Relaxed structures: Fm-3m Mg2Sn(110) on P3221 SiO2(10-11)

2 cells of Mg2Sn(110) on 2 of SiO2(10-11), with [1-10] along [1-210]; the film is strained by +2.3% and +1.5% in the plane and −0.8% along its normal. The learned potential PET-MAD placed the film on the substrate, for up to three pairs of terminations. DFT then relaxed up to 6 Å on each side of the interface, with the rest of the substrate held and the rest of the film rigid, and the same atoms of each slab alone.

The interface (40 Mg, 72 O, 36 Si and 20 Sn atoms), relaxed in r2SCAN+rVV10:
168
Lattice="4.874 0 0 0 13.6808 0 0 0 56" pbc="T T F"
O 3.217 0.142 7.196
O 0.78 6.982 7.196
O 3.18 5.485 7.343
O 0.743 12.325 7.343
Si 2.142 6.693 7.807
Si 4.579 13.533 7.807
O 1.702 3.316 7.928
O 4.139 10.157 7.928
Si 2.88 4.304 8.386
Si 0.443 11.144 8.386
O 0.51 1.047 8.541
O 2.947 7.887 8.541
Si 0.67 2.579 8.934
Si 3.107 9.419 8.934
O 4.133 3.442 8.95
O 1.696 10.282 8.95
O 1.983 5.482 9.385
O 4.42 12.323 9.385
O 1.455 2.608 10.383
O 3.892 9.449 10.383
O 3.413 0.697 10.754
Si 1.172 5.924 10.775
O 0.976 7.538 10.754
Si 3.609 12.764 10.775
O 4.59 5.261 10.976
O 2.153 12.101 10.976
Si 2.519 1.904 11.393
Si 0.082 8.745 11.393
O 3.544 3.045 11.972
O 2.13 5.372 11.951
O 1.107 9.886 11.972
O 4.567 12.213 11.951
Si 3.569 4.657 12.099
Si 1.132 11.497 12.099
O 1.675 1.264 12.609
O 4.112 8.105 12.609
O 4.112 5.041 13.567
O 1.675 11.881 13.567
Si 1.132 1.648 14.077
Si 3.569 8.488 14.077
O 1.107 3.26 14.204
O 3.544 10.1 14.204
O 4.529 1.033 14.272
O 2.092 7.874 14.272
Si 0.173 4.455 14.749
Si 2.61 11.295 14.749
O 2.092 1.036 15.225
O 4.529 7.876 15.225
O 1.107 5.65 15.294
O 3.544 12.49 15.294
Si 3.569 0.421 15.42
Si 1.132 7.262 15.42
O 4.112 3.869 15.93
O 1.675 10.709 15.93
O 4.112 0.805 16.889
O 1.675 7.645 16.889
Si 3.569 4.253 17.398
Si 1.132 11.093 17.398
O 3.544 5.864 17.525
O 1.107 12.705 17.525
O 2.092 3.638 17.593
O 4.529 10.478 17.593
Si 0.173 0.219 18.07
Si 2.61 7.059 18.07
O 4.529 3.641 18.547
O 2.092 10.481 18.547
O 1.107 1.414 18.615
O 3.544 8.255 18.615
Si 1.132 3.026 18.742
Si 3.569 9.866 18.742
O 1.675 6.474 19.252
O 4.112 13.314 19.252
O 1.675 3.41 20.21
O 4.112 10.25 20.21
Si 3.662 0.1 20.737
O 3.646 1.713 20.735
Si 1.258 7.004 20.731
O 1.326 8.625 20.824
O 4.601 6.696 21.082
O 2.227 13.193 21.135
Si 2.891 3.046 21.198
O 3.91 4.28 21.195
Si 0.26 9.73 21.353
O 2.175 6.259 21.835
Si 3.689 5.692 21.931
O 1.129 10.967 21.889
O 4.671 13.286 21.878
Si 1.182 12.551 22.189
O 4.221 9.114 22.567
O 2.366 2.929 22.708
O 4.018 5.482 23.489
O 3.653 11.387 23.692
O 1.522 12.77 23.764
Si 3.56 9.788 23.867
O 0.608 2.05 24.223
Si 1.844 3.078 24.203
O 2.069 9.284 24.226
O 3.655 0.274 24.567
O 0.754 7.106 24.621
Si 2.906 12.527 24.587
O 1.337 4.539 24.663
Si 0.122 5.625 24.765
O 3.115 2.75 25.23
O 4.47 9.45 25.203
Si 4.347 1.555 25.27
Si 1.03 8.559 25.289
O 4.181 5.417 26.147
O 2.868 12.005 26.119
Mg 3.496 3.744 27.054
Mg 3.599 10.366 27.084
Sn 0.589 1.481 27.54
Mg 3.846 6.792 27.542
Mg 2.96 13.468 27.518
Sn 1.495 8.445 27.735
Mg 0.858 3.266 29.749
Sn 3.36 4.935 29.764
Mg 0.842 10.205 29.836
Sn 3.251 11.79 29.816
Mg 1.003 6.574 29.903
Mg 0.702 13.471 29.855
Sn 0.886 1.556 32.149
Mg 3.322 3.254 32.149
Mg 3.325 6.698 32.15
Sn 0.886 8.396 32.149
Mg 3.322 10.095 32.149
Mg 3.325 13.538 32.15
Mg 0.888 3.278 34.512
Sn 3.323 4.976 34.512
Mg 0.885 6.675 34.511
Mg 0.888 10.118 34.512
Sn 3.323 11.816 34.512
Mg 0.885 13.515 34.511
Sn 0.886 1.556 36.874
Mg 3.322 3.254 36.874
Mg 3.325 6.698 36.875
Sn 0.886 8.396 36.874
Mg 3.322 10.095 36.874
Mg 3.325 13.538 36.875
Mg 0.888 3.278 39.238
Sn 3.323 4.976 39.237
Mg 0.885 6.675 39.237
Mg 0.888 10.118 39.238
Sn 3.323 11.816 39.237
Mg 0.885 13.515 39.237
Sn 0.886 1.556 41.6
Mg 3.322 3.254 41.599
Mg 3.325 6.698 41.6
Sn 0.886 8.396 41.6
Mg 3.322 10.095 41.599
Mg 3.325 13.538 41.6
Mg 0.888 3.278 43.963
Sn 3.323 4.976 43.962
Mg 0.885 6.675 43.962
Mg 0.888 10.118 43.963
Sn 3.323 11.816 43.962
Mg 0.885 13.515 43.962
Sn 0.885 1.556 46.346
Sn 0.885 8.396 46.346
Mg 3.324 3.299 46.359
Mg 3.326 6.652 46.361
Mg 3.324 10.139 46.359
Mg 3.326 13.493 46.361
Mg 0.889 3.443 48.507
Mg 0.888 6.503 48.504
Mg 0.889 10.283 48.507
Mg 0.888 13.343 48.504
Sn 3.325 4.978 48.795
Sn 3.325 11.818 48.795

The strained slab of Fm-3m Mg2Sn(110) alone (40 Mg and 20 Sn atoms), relaxed in r2SCAN+rVV10:
60
Lattice="4.874 0 0 0 13.6808 0 0 0 34.56" pbc="T T F"
Sn 0.881 1.546 6.519
Sn 0.881 8.386 6.519
Mg 3.318 0.021 6.806
Mg 3.318 3.07 6.808
Mg 3.318 6.862 6.806
Mg 3.318 9.911 6.808
Mg 0.88 3.223 8.97
Sn 3.318 4.967 8.964
Mg 0.881 6.711 8.97
Mg 0.88 10.063 8.97
Sn 3.318 11.807 8.964
Mg 0.881 13.551 8.97
Sn 0.88 1.546 11.373
Mg 3.316 3.245 11.373
Mg 3.319 6.688 11.374
Sn 0.88 8.387 11.373
Mg 3.316 10.085 11.373
Mg 3.319 13.529 11.374
Mg 0.882 3.268 13.737
Sn 3.317 4.966 13.736
Mg 0.879 6.665 13.736
Mg 0.882 10.108 13.737
Sn 3.317 11.807 13.736
Mg 0.879 13.506 13.736
Sn 0.88 1.546 16.099
Mg 3.316 3.245 16.098
Mg 3.319 6.688 16.099
Sn 0.88 8.387 16.099
Mg 3.316 10.085 16.098
Mg 3.319 13.529 16.099
Mg 0.882 3.268 18.462
Sn 3.317 4.966 18.461
Mg 0.879 6.665 18.461
Mg 0.882 10.108 18.462
Sn 3.317 11.807 18.461
Mg 0.879 13.506 18.461
Sn 0.88 1.546 20.824
Mg 3.316 3.245 20.823
Mg 3.319 6.688 20.824
Sn 0.88 8.387 20.824
Mg 3.316 10.085 20.823
Mg 3.319 13.529 20.824
Mg 0.882 3.268 23.187
Sn 3.317 4.966 23.186
Mg 0.879 6.665 23.186
Mg 0.882 10.108 23.187
Sn 3.317 11.807 23.186
Mg 0.879 13.506 23.186
Sn 0.878 1.547 25.57
Mg 3.318 3.29 25.583
Mg 3.32 6.643 25.585
Sn 0.878 8.387 25.57
Mg 3.318 10.13 25.583
Mg 3.32 13.483 25.585
Mg 0.882 3.433 27.732
Mg 0.882 6.493 27.729
Mg 0.882 10.273 27.732
Mg 0.882 13.334 27.729
Sn 3.319 4.968 28.019
Sn 3.319 11.809 28.019

The interface (40 Mg, 72 O, 36 Si and 20 Sn atoms), relaxed in r2SCAN+rVV10:
168
Lattice="4.874 0 0 0 13.6808 0 0 0 56" pbc="T T F"
O 4.256 2.595 6.595
O 1.819 9.435 6.595
Si 3.633 3.105 7.888
Si 1.196 9.945 7.888
O 3.651 4.836 8.087
O 1.214 11.677 8.087
O 2.072 2.795 8.275
O 4.509 9.635 8.275
Si 3.029 5.871 9.05
Si 0.592 12.712 9.05
O 1.151 0.482 9.146
O 3.588 7.322 9.146
Si 1.095 2.146 9.337
O 4.458 2.668 9.283
Si 3.532 8.986 9.337
O 2.021 9.509 9.283
O 1.733 5.514 9.892
O 4.17 12.354 9.892
O 1.631 2.411 10.844
O 4.068 9.251 10.844
Si 1.123 5.906 11.366
Si 3.56 12.747 11.366
O 3.544 0.659 11.469
O 4.487 5.304 11.461
O 1.107 7.499 11.469
O 2.05 12.145 11.461
Si 2.595 1.862 11.996
Si 0.158 8.702 11.996
O 3.544 3.045 12.541
O 2.075 5.252 12.482
O 1.107 9.886 12.541
O 4.512 12.092 12.482
Si 3.569 4.657 12.668
Si 1.132 11.497 12.668
O 1.675 1.264 13.177
O 4.112 8.105 13.177
O 4.112 5.041 14.136
O 1.675 11.881 14.136
Si 1.132 1.648 14.646
Si 3.569 8.488 14.646
O 4.529 1.033 14.841
O 1.107 3.26 14.772
O 2.092 7.874 14.841
O 3.544 10.1 14.772
Si 0.173 4.455 15.317
Si 2.61 11.295 15.317
O 2.092 1.036 15.794
O 4.529 7.876 15.794
O 1.107 5.65 15.862
O 3.544 12.49 15.862
Si 3.569 0.421 15.989
Si 1.132 7.262 15.989
O 4.112 3.869 16.499
O 1.675 10.709 16.499
O 4.112 0.805 17.457
O 1.675 7.645 17.457
Si 3.569 4.253 17.967
Si 1.132 11.093 17.967
O 3.544 5.864 18.094
O 1.107 12.705 18.094
O 2.092 3.638 18.162
O 4.529 10.478 18.162
Si 0.173 0.219 18.639
Si 2.61 7.059 18.639
O 4.529 3.641 19.116
O 2.092 10.481 19.116
O 1.107 1.414 19.184
O 3.544 8.255 19.184
Si 1.132 3.026 19.311
Si 3.569 9.866 19.311
O 1.675 6.474 19.82
O 4.112 13.314 19.82
O 1.675 3.41 20.779
O 4.112 10.25 20.779
Si 3.737 0.048 21.347
O 3.655 1.67 21.448
Si 1.355 6.767 21.396
O 0.882 8.306 21.56
O 2.268 13.222 21.701
O 0.219 5.771 21.941
Si 0.281 9.751 21.9
Si 2.565 2.762 21.956
O 1.443 10.85 22.017
O 2.67 6.537 22.297
O 4.721 13.026 22.427
Si 1.304 12.341 22.619
O 3.365 3.961 22.657
Si 3.779 5.506 22.848
O 1.473 2.069 22.933
O 4.386 9.847 23.309
O 1.637 12.261 24.2
Si 0.818 2.359 24.371
O 4.032 5.733 24.436
O 2.423 8.653 24.419
O 4.159 1.831 24.488
O 0.973 3.927 24.691
Si 3.787 9.455 24.721
O 1.46 6.448 25.272
O 1.673 1.505 25.434
Si 0.373 5.249 25.443
Si 1.535 8.015 25.619
O 0.036 8.682 25.612
Si 3.242 1.223 25.68
O 3.319 10.719 25.663
Si 2.282 12.045 25.683
O 3.389 13.278 25.821
O 2.331 8.268 27
O 3.617 1.727 27.145
Mg 3.203 9.934 27.796
Sn 0.979 11.85 27.948
Sn 0.443 4.984 28.045
Mg 2.869 6.727 28.132
Mg 3.55 13.607 28.105
Mg 3.039 3.252 28.2
Mg 0.822 10.104 30.304
Mg 0.719 3.195 30.44
Mg 0.682 6.795 30.417
Sn 3.212 8.46 30.424
Mg 0.913 13.56 30.363
Sn 3.23 1.558 30.516
Mg 3.213 3.299 32.755
Sn 0.774 4.998 32.755
Mg 3.21 6.696 32.754
Mg 3.213 10.14 32.755
Sn 0.774 11.838 32.755
Mg 3.21 13.537 32.754
Sn 3.211 1.577 35.118
Mg 0.773 3.276 35.117
Mg 0.776 6.72 35.118
Sn 3.211 8.418 35.118
Mg 0.773 10.117 35.117
Mg 0.776 13.56 35.118
Mg 3.213 3.299 37.481
Sn 0.774 4.998 37.48
Mg 3.21 6.696 37.48
Mg 3.213 10.14 37.481
Sn 0.774 11.838 37.48
Mg 3.21 13.537 37.48
Sn 3.211 1.577 39.843
Mg 0.773 3.276 39.842
Mg 0.776 6.72 39.843
Sn 3.211 8.418 39.843
Mg 0.773 10.117 39.842
Mg 0.776 13.56 39.843
Mg 3.213 3.299 42.206
Sn 0.774 4.998 42.205
Mg 3.21 6.696 42.205
Mg 3.213 10.14 42.206
Sn 0.774 11.838 42.205
Mg 3.21 13.537 42.205
Sn 3.211 1.577 44.568
Mg 0.773 3.276 44.568
Mg 0.776 6.72 44.568
Sn 3.211 8.418 44.568
Mg 0.773 10.117 44.568
Mg 0.776 13.56 44.568
Mg 3.214 3.254 46.967
Sn 0.772 4.998 46.951
Mg 3.212 6.741 46.965
Mg 3.214 10.094 46.967
Sn 0.772 11.838 46.951
Mg 3.212 13.581 46.965
Mg 0.776 0.044 49.113
Mg 0.776 3.104 49.11
Mg 0.776 6.885 49.113
Mg 0.776 9.945 49.11
Sn 3.213 1.579 49.401
Sn 3.213 8.42 49.401
